Relaxed structures from a DFT study of interstitial Cu at the 30° Shockley partial in Si (Fd-3m)

They can include metastable forms and reference structures, such as a clean host or a free molecule. Learned potentials proposed many of the starting structures, and made any amorphous part.

The defect in the dipole's cell (CuSi576, charge +1), relaxed in r2SCAN:
577
Lattice="20.5541 -18.8822 0.9265 19.5229 18.8822 -0.7957 0 0 15.3992" pbc="T T T"
Si 11.995 9.025 -0.315
Si 27.568 9.824 -0.262
Si 25.382 6.669 -0.172
Si 25.364 9.018 -0.181
Si 14.235 9.807 -0.199
Si 14.264 12.174 -0.176
Si 16.55 3.53 -0.083
Si 23.224 3.531 -0.069
Si 16.501 5.886 -0.148
Si 23.172 5.883 -0.122
Si 18.726 6.666 -0.12
Si 18.71 9.022 -0.135
Si 20.933 9.804 -0.131
Si 20.944 12.161 -0.101
Si 23.163 12.947 -0.128
Si 16.505 12.951 -0.111
Si 23.199 15.303 -0.063
Si 21.016 2.74 -0.045
Si 16.565 15.31 -0.038
Si 18.807 16.105 -0.014
Si 12.378 -0.412 0.141
Si 18.911 -0.399 0.083
Si 14.55 0.388 0.069
Si 21.114 0.387 0.063
Si 12.421 -2.779 0.267
Si 25.751 -2.747 0.253
Si 28.088 -6.663 0.405
Si 10.289 -6.037 0.437
Si 10.284 -3.728 0.437
Si 30.323 -5.841 0.509
Si 30.332 -3.45 0.45
Si 8.05 -6.727 0.558
Si 5.881 -2.774 0.673
Si 32.6 -2.717 0.83
Si 5.955 -0.394 0.851
Si 3.791 0.409 0.943
Si 39.556 -0.409 1.07
Si 37.366 0.397 1.124
Si 4.067 2.763 1.165
Si 6.335 3.529 1.245
Si 32.82 -0.377 1.289
Si 6.378 5.893 1.321
Si 33.117 3.61 1.438
Si 33.136 5.949 1.483
Si 8.627 6.646 1.52
Si 28.699 6.72 1.614
Si 28.689 9.057 1.635
Si 10.876 9.836 1.581
Si 9.185 -0.626 1.718
Si 10.95 2.693 1.682
Si 30.909 2.874 1.657
Si 13.137 5.877 1.682
Si 26.505 5.897 1.742
Si 15.361 9.027 1.738
Si 13.173 3.514 1.764
Si 26.545 3.544 1.793
Si 19.843 5.88 1.814
Si 15.368 6.665 1.761
Si 22.059 6.664 1.804
Si 22.04 9.016 1.791
Si 17.592 9.807 1.787
Si 24.255 9.798 1.753
Si 24.256 12.146 1.778
Si 17.613 12.166 1.815
Si 19.842 12.951 1.832
Si 24.471 0.392 1.942
Si 17.678 2.743 1.865
Si 24.347 2.745 1.855
Si 19.895 3.526 1.87
Si 19.893 15.308 1.903
Si 22.118 16.105 1.885
Si 15.594 -0.401 2.043
Si 22.267 -0.401 1.979
Si 28.828 -0.379 1.953
Si 11.245 0.367 2.038
Si 17.799 0.391 2.005
Si 17.969 -16.116 2.099
Si 20.194 -15.319 2.081
Si 20.172 -3.537 2.113
Si 15.723 -2.754 2.129
Si 22.388 -2.754 2.116
Si 20.242 -12.962 2.153
Si 15.824 -12.156 2.207
Si 22.471 -12.179 2.169
Si 15.823 -9.808 2.232
Si 22.486 -9.82 2.198
Si 18.038 -9.026 2.194
Si 24.718 -9.042 2.245
Si 18.014 -6.674 2.181
Si 24.705 -6.681 2.223
Si 13.57 -5.906 2.244
Si 20.231 -5.891 2.171
Si 13.525 -3.553 2.193
Si 26.896 -3.531 2.217
Si 26.936 -5.893 2.3
Si 9.171 -2.886 2.329
Si 29.119 -2.707 2.297
Si 30.889 0.614 2.266
Si 29.201 -9.854 2.403
Si 11.388 -9.064 2.352
Si 11.375 -6.726 2.373
Si 31.453 -6.664 2.466
Si 6.944 -5.958 2.502
Si 6.963 -3.619 2.549
Si 33.702 -5.908 2.664
Si 33.75 -3.544 2.733
Si 7.257 0.364 2.7
Si 36.018 -2.774 2.82
Si 2.722 -0.408 2.861
Si 0.533 0.399 2.913
Si 36.294 -0.42 3.041
Si 34.131 0.385 3.131
Si 7.478 2.705 3.153
Si 34.204 2.766 3.311
Si 32.029 6.718 3.426
Si 9.748 3.432 3.538
Si 29.791 3.718 3.545
Si 9.753 5.823 3.479
Si 29.789 6.027 3.547
Si 11.996 9.025 3.533
Si 11.989 6.645 3.58
Si 27.582 9.81 3.588
Si 14.317 2.735 3.73
Si 27.653 2.77 3.717
Si 16.495 5.882 3.702
Si 23.181 5.883 3.726
Si 18.721 6.664 3.73
Si 25.392 6.675 3.674
Si 18.709 9.021 3.714
Si 25.369 9.024 3.667
Si 14.234 9.809 3.652
Si 20.932 9.806 3.719
Si 14.261 12.177 3.672
Si 20.949 12.163 3.746
Si 23.17 12.949 3.719
Si 16.502 12.951 3.743
Si 27.689 0.402 3.845
Si 21.023 2.742 3.803
Si 16.542 3.525 3.769
Si 23.23 3.529 3.777
Si 16.558 15.31 3.816
Si 23.218 15.307 3.782
Si 18.797 16.105 3.841
Si 18.951 -0.396 3.921
Si 25.517 -0.399 3.914
Si 21.155 0.389 3.9
Si 21.281 -16.116 3.998
Si 16.888 -15.313 4.047
Si 23.522 -15.322 4.023
Si 19.052 -2.75 4.027
Si 12.225 -0.429 4.048
Si 14.437 0.385 3.95
Si 16.92 -12.957 4.113
Si 23.577 -12.963 4.097
Si 19.139 -12.172 4.087
Si 19.145 -9.816 4.116
Si 21.369 -9.035 4.119
Si 21.347 -6.678 4.105
Si 16.902 -5.892 4.107
Si 23.572 -5.9 4.132
Si 16.845 -3.54 4.053
Si 23.513 -3.545 4.063
Si 12.415 -2.775 4.124
Si 25.73 -2.747 4.096
Si 25.819 -12.189 4.162
Si 12.51 -9.833 4.247
Si 25.843 -9.822 4.184
Si 14.714 -9.028 4.166
Si 14.692 -6.68 4.157
Si 28.083 -9.044 4.3
Si 28.09 -6.665 4.25
Si 10.245 -5.915 4.295
Si 30.328 -5.846 4.349
Si 10.225 -3.555 4.302
Si 30.339 -3.459 4.279
Si 8.047 -6.726 4.41
Si 5.92 -2.794 4.516
Si 32.62 -2.731 4.643
Si 6.133 -0.431 4.638
Si 3.926 0.39 4.748
Si 30.932 0.613 4.722
Si 32.982 -0.405 5.02
Si 39.502 -0.409 4.958
Si 37.312 0.398 5.018
Si 4.085 2.755 5.004
Si 6.348 3.518 5.079
Si 6.386 5.887 5.161
Si 33.135 3.617 5.254
Si 33.142 5.954 5.326
Si 30.935 2.866 5.371
Si 8.632 6.644 5.365
Si 10.877 9.833 5.431
Si 10.922 2.68 5.547
Si 13.128 5.867 5.536
Si 28.696 6.724 5.508
Si 28.689 9.06 5.508
Si 13.158 3.5 5.618
Si 26.535 3.551 5.636
Si 26.499 5.903 5.597
Si 15.362 6.659 5.611
Si 22.061 6.663 5.65
Si 15.359 9.022 5.587
Si 22.039 9.015 5.639
Si 17.592 9.803 5.636
Si 24.254 9.795 5.603
Si 24.252 12.144 5.633
Si 28.984 -0.358 5.697
Si 17.683 2.744 5.711
Si 24.339 2.748 5.711
Si 19.898 3.527 5.717
Si 19.845 5.881 5.661
Si 17.616 12.162 5.662
Si 19.845 12.95 5.679
Si 19.9 15.307 5.746
Si 22.127 16.106 5.727
Si 15.63 -0.401 5.848
Si 17.825 0.392 5.826
Si 24.433 0.395 5.831
Si 20.189 -15.318 5.937
Si 22.239 -0.402 5.857
Si 17.962 -16.115 5.955
Si 20.238 -12.96 6.005
Si 22.468 -12.175 6.022
Si 22.486 -9.816 6.048
Si 18.039 -9.025 6.045
Si 18.012 -6.673 6.035
Si 20.228 -5.892 6.023
Si 13.532 -3.556 6.042
Si 20.167 -3.538 5.965
Si 15.729 -2.755 5.971
Si 22.381 -2.754 5.968
Si 11.088 0.348 5.988
Si 15.829 -12.153 6.052
Si 15.824 -9.805 6.082
Si 24.72 -9.037 6.096
Si 24.71 -6.675 6.072
Si 13.576 -5.909 6.087
Si 26.945 -5.885 6.144
Si 26.893 -3.52 6.052
Si 29.124 -2.699 6.109
Si 11.389 -9.068 6.176
Si 11.379 -6.731 6.174
Si 29.202 -9.856 6.251
Si 31.455 -6.667 6.309
Si 9.144 -2.875 6.308
Si 6.938 -5.961 6.357
Si 6.944 -3.624 6.427
Si 33.699 -5.911 6.519
Si 33.749 -3.543 6.557
Si 36.009 -2.766 6.675
Si 2.781 -0.407 6.66
Si 0.588 0.398 6.725
Si 7.092 0.393 6.653
Si 36.175 -0.403 6.93
Si 9.142 -0.622 6.962
Si 33.974 0.428 7.009
Si 7.449 2.723 7.023
Si 34.17 2.79 7.16
Si 9.746 5.829 7.333
Si 32.033 6.718 7.274
Si 9.733 3.441 7.394
Si 29.842 3.552 7.366
Si 29.832 5.913 7.389
Si 11.985 6.646 7.431
Si 11.996 9.026 7.384
Si 27.568 9.824 7.438
Si 25.382 6.67 7.528
Si 25.364 9.019 7.519
Si 14.236 9.806 7.5
Si 14.267 12.174 7.523
Si 27.828 0.433 7.621
Si 14.33 2.735 7.576
Si 27.652 2.777 7.556
Si 16.55 3.531 7.617
Si 23.224 3.531 7.63
Si 16.501 5.887 7.551
Si 23.172 5.883 7.578
Si 18.726 6.666 7.58
Si 18.709 9.022 7.565
Si 20.933 9.805 7.569
Si 20.943 12.161 7.598
Si 23.162 12.947 7.571
Si 16.508 12.95 7.588
Si 23.197 15.303 7.637
Si 25.62 -0.391 7.73
Si 21.016 2.74 7.655
Si 16.566 15.309 7.662
Si 18.807 16.106 7.686
Si 21.293 -16.116 7.842
Si 12.378 -0.412 7.841
Si 18.911 -0.398 7.783
Si 14.55 0.388 7.769
Si 21.115 0.387 7.763
Si 16.873 -15.314 7.899
Si 23.533 -15.324 7.864
Si 23.583 -12.964 7.941
Si 19.136 -12.173 7.938
Si 16.837 -3.538 7.906
Si 23.517 -3.538 7.91
Si 19.045 -2.751 7.88
Si 25.738 -2.74 7.934
Si 16.913 -12.957 7.964
Si 25.826 -12.195 8.007
Si 19.146 -9.816 7.966
Si 25.844 -9.826 8.031
Si 14.709 -9.032 8.017
Si 21.37 -9.033 7.97
Si 14.682 -6.683 8.01
Si 21.352 -6.676 7.954
Si 16.892 -5.891 7.958
Si 23.578 -5.895 7.98
Si 12.421 -2.779 7.966
Si 12.495 -9.818 8.097
Si 28.084 -9.046 8.15
Si 28.083 -6.664 8.102
Si 10.289 -6.037 8.137
Si 10.284 -3.729 8.137
Si 30.282 -3.512 8.1
Si 30.339 -5.891 8.216
Si 8.049 -6.727 8.258
Si 5.88 -2.774 8.373
Si 32.701 -2.761 8.522
Si 5.954 -0.393 8.551
Si 3.79 0.409 8.643
Si 39.555 -0.408 8.772
Si 37.364 0.4 8.825
Si 4.066 2.763 8.865
Si 6.334 3.529 8.945
Cu 30.843 -1.386 9.016
Si 32.935 -0.346 8.987
Si 6.377 5.894 9.021
Si 33.134 3.616 9.131
Si 33.141 5.955 9.181
Si 8.627 6.645 9.22
Si 30.916 2.921 9.335
Si 28.701 6.718 9.312
Si 28.689 9.056 9.334
Si 10.879 9.828 9.284
Si 9.185 -0.626 9.418
Si 10.95 2.693 9.382
Si 13.137 5.878 9.382
Si 26.505 5.898 9.442
Si 15.36 9.028 9.439
Si 13.173 3.515 9.463
Si 26.544 3.544 9.492
Si 19.843 5.88 9.513
Si 15.368 6.666 9.46
Si 22.059 6.663 9.504
Si 22.039 9.016 9.491
Si 17.592 9.807 9.487
Si 24.255 9.798 9.453
Si 24.256 12.146 9.478
Si 17.613 12.166 9.517
Si 19.841 12.951 9.532
Si 24.473 0.394 9.642
Si 17.678 2.743 9.564
Si 24.346 2.747 9.555
Si 19.895 3.526 9.57
Si 19.892 15.308 9.604
Si 22.117 16.106 9.586
Si 15.594 -0.401 9.742
Si 22.268 -0.401 9.679
Si 28.774 -0.335 9.659
Si 11.245 0.367 9.738
Si 17.799 0.391 9.705
Si 17.968 -16.114 9.798
Si 20.195 -15.319 9.781
Si 20.173 -3.536 9.813
Si 15.723 -2.754 9.829
Si 22.39 -2.753 9.819
Si 20.242 -12.961 9.852
Si 15.829 -12.153 9.906
Si 22.472 -12.179 9.869
Si 15.824 -9.805 9.931
Si 22.486 -9.819 9.898
Si 18.04 -9.025 9.894
Si 24.719 -9.042 9.945
Si 18.015 -6.672 9.88
Si 24.705 -6.679 9.922
Si 13.571 -5.906 9.944
Si 20.232 -5.89 9.87
Si 13.526 -3.553 9.893
Si 26.854 -3.528 9.905
Si 26.939 -5.893 10.001
Si 9.17 -2.886 10.029
Si 29.09 -2.756 10.021
Si 30.877 0.706 10.05
Si 29.201 -9.854 10.105
Si 11.389 -9.065 10.051
Si 11.376 -6.727 10.073
Si 31.465 -6.672 10.184
Si 6.944 -5.958 10.202
Si 6.962 -3.619 10.248
Si 33.713 -5.918 10.372
Si 7.257 0.365 10.399
Si 33.774 -3.556 10.469
Si 36.033 -2.774 10.527
Si 2.72 -0.408 10.562
Si 0.53 0.399 10.615
Si 36.296 -0.418 10.746
Si 34.137 0.406 10.881
Si 7.478 2.705 10.853
Si 34.205 2.785 11.02
Si 32.032 6.718 11.127
Si 9.748 3.432 11.238
Si 29.796 3.722 11.249
Si 9.753 5.823 11.179
Si 29.791 6.031 11.248
Si 11.997 9.024 11.239
Si 11.989 6.644 11.281
Si 27.583 9.809 11.287
Si 14.317 2.735 11.43
Si 27.655 2.774 11.419
Si 16.495 5.882 11.402
Si 23.182 5.882 11.426
Si 18.721 6.664 11.43
Si 25.392 6.674 11.375
Si 18.709 9.021 11.414
Si 25.37 9.023 11.367
Si 14.235 9.807 11.355
Si 20.932 9.806 11.418
Si 14.263 12.175 11.385
Si 20.949 12.163 11.446
Si 23.171 12.949 11.419
Si 16.503 12.951 11.446
Si 21.024 2.742 11.503
Si 16.542 3.525 11.469
Si 23.231 3.529 11.479
Si 16.561 15.311 11.528
Si 23.218 15.307 11.482
Si 18.798 16.105 11.545
Si 18.953 -0.396 11.62
Si 25.514 -0.398 11.619
Si 14.437 0.385 11.65
Si 21.157 0.389 11.601
Si 27.687 0.407 11.59
Si 21.279 -16.116 11.699
Si 16.893 -15.309 11.749
Si 23.521 -15.322 11.723
Si 19.053 -2.75 11.728
Si 12.225 -0.43 11.748
Si 16.922 -12.953 11.814
Si 23.577 -12.963 11.797
Si 19.142 -12.17 11.787
Si 19.146 -9.814 11.815
Si 21.37 -9.033 11.82
Si 21.348 -6.677 11.804
Si 16.903 -5.892 11.806
Si 23.575 -5.899 11.833
Si 16.846 -3.54 11.753
Si 23.517 -3.544 11.766
Si 12.415 -2.775 11.824
Si 25.735 -2.744 11.813
Si 25.819 -12.189 11.862
Si 12.511 -9.832 11.946
Si 25.842 -9.822 11.884
Si 14.715 -9.028 11.866
Si 14.693 -6.679 11.857
Si 28.083 -9.043 12.001
Si 28.089 -6.663 11.955
Si 10.245 -5.916 11.994
Si 10.225 -3.555 12.001
Si 30.345 -3.47 12.004
Si 8.047 -6.726 12.109
Si 30.33 -5.856 12.061
Si 5.92 -2.793 12.215
Si 6.134 -0.431 12.338
Si 32.628 -2.737 12.366
Si 3.927 0.391 12.447
Si 30.93 0.62 12.481
Si 39.499 -0.409 12.661
Si 37.307 0.398 12.729
Si 4.085 2.755 12.704
Si 32.981 -0.409 12.75
Si 6.348 3.519 12.778
Si 6.386 5.887 12.861
Si 33.138 3.623 12.967
Si 33.142 5.959 13.031
Si 30.935 2.883 13.088
Si 8.631 6.644 13.065
Si 10.876 9.836 13.134
Si 10.922 2.68 13.246
Si 13.128 5.866 13.237
Si 28.697 6.722 13.211
Si 28.689 9.059 13.208
Si 13.158 3.499 13.318
Si 26.539 3.548 13.344
Si 26.5 5.9 13.297
Si 15.362 6.657 13.312
Si 22.061 6.663 13.349
Si 15.36 9.02 13.289
Si 22.039 9.015 13.339
Si 17.592 9.802 13.336
Si 24.254 9.795 13.303
Si 24.252 12.144 13.332
Si 28.984 -0.367 13.425
Si 17.683 2.744 13.41
Si 24.341 2.746 13.413
Si 19.898 3.527 13.417
Si 19.845 5.881 13.36
Si 17.617 12.161 13.365
Si 19.846 12.95 13.38
Si 19.902 15.307 13.449
Si 22.129 16.106 13.427
Si 15.63 -0.401 13.547
Si 17.825 0.392 13.525
Si 24.436 0.394 13.54
Si 20.188 -15.318 13.638
Si 22.241 -0.403 13.558
Si 17.96 -16.115 13.66
Si 20.238 -12.96 13.706
Si 22.468 -12.174 13.722
Si 22.487 -9.815 13.749
Si 18.04 -9.025 13.745
Si 18.013 -6.672 13.734
Si 20.23 -5.891 13.723
Si 13.532 -3.556 13.741
Si 20.17 -3.537 13.666
Si 15.729 -2.755 13.67
Si 22.386 -2.755 13.673
Si 11.089 0.348 13.687
Si 15.83 -12.152 13.753
Si 15.824 -9.804 13.782
Si 24.721 -9.036 13.797
Si 24.712 -6.673 13.773
Si 13.576 -5.909 13.786
Si 26.913 -3.516 13.766
Si 29.15 -2.7 13.846
Si 11.389 -9.068 13.876
Si 11.38 -6.731 13.873
Si 26.946 -5.883 13.85
Si 29.202 -9.855 13.953
Si 31.45 -6.664 14.027
Si 9.144 -2.875 14.007
Si 6.938 -5.961 14.057
Si 6.945 -3.624 14.126
Si 33.695 -5.903 14.225
Si 33.737 -3.535 14.309
Si 36 -2.766 14.381
Si 2.782 -0.407 14.359
Si 0.59 0.398 14.425
Si 7.092 0.393 14.352
Si 36.16 -0.403 14.639
Si 9.142 -0.622 14.662
Si 7.449 2.723 14.723
Si 33.953 0.422 14.757
Si 34.164 2.784 14.873
Si 9.746 5.829 15.033
Si 32.031 6.72 14.978
Si 9.733 3.441 15.094
Si 29.847 3.552 15.091
Si 29.832 5.912 15.093
Si 11.985 6.646 15.131
Si 14.33 2.735 15.276
Si 27.658 2.768 15.262
Si 25.627 -0.398 15.436
Si 27.837 0.422 15.351
Si 21.293 -16.116 15.542
Si 16.867 -15.316 15.603
Si 23.533 -15.324 15.563
Si 23.583 -12.965 15.641
Si 19.134 -12.173 15.639
Si 16.837 -3.538 15.605
Si 23.526 -3.538 15.613
Si 19.044 -2.751 15.579
Si 16.911 -12.958 15.666
Si 25.825 -12.195 15.707
Si 19.146 -9.816 15.666
Si 25.845 -9.826 15.731
Si 14.709 -9.032 15.717
Si 21.37 -9.033 15.67
Si 14.682 -6.683 15.71
Si 21.352 -6.676 15.654
Si 16.893 -5.891 15.658
Si 23.578 -5.895 15.681
Si 12.495 -9.816 15.798
Si 28.083 -9.044 15.85
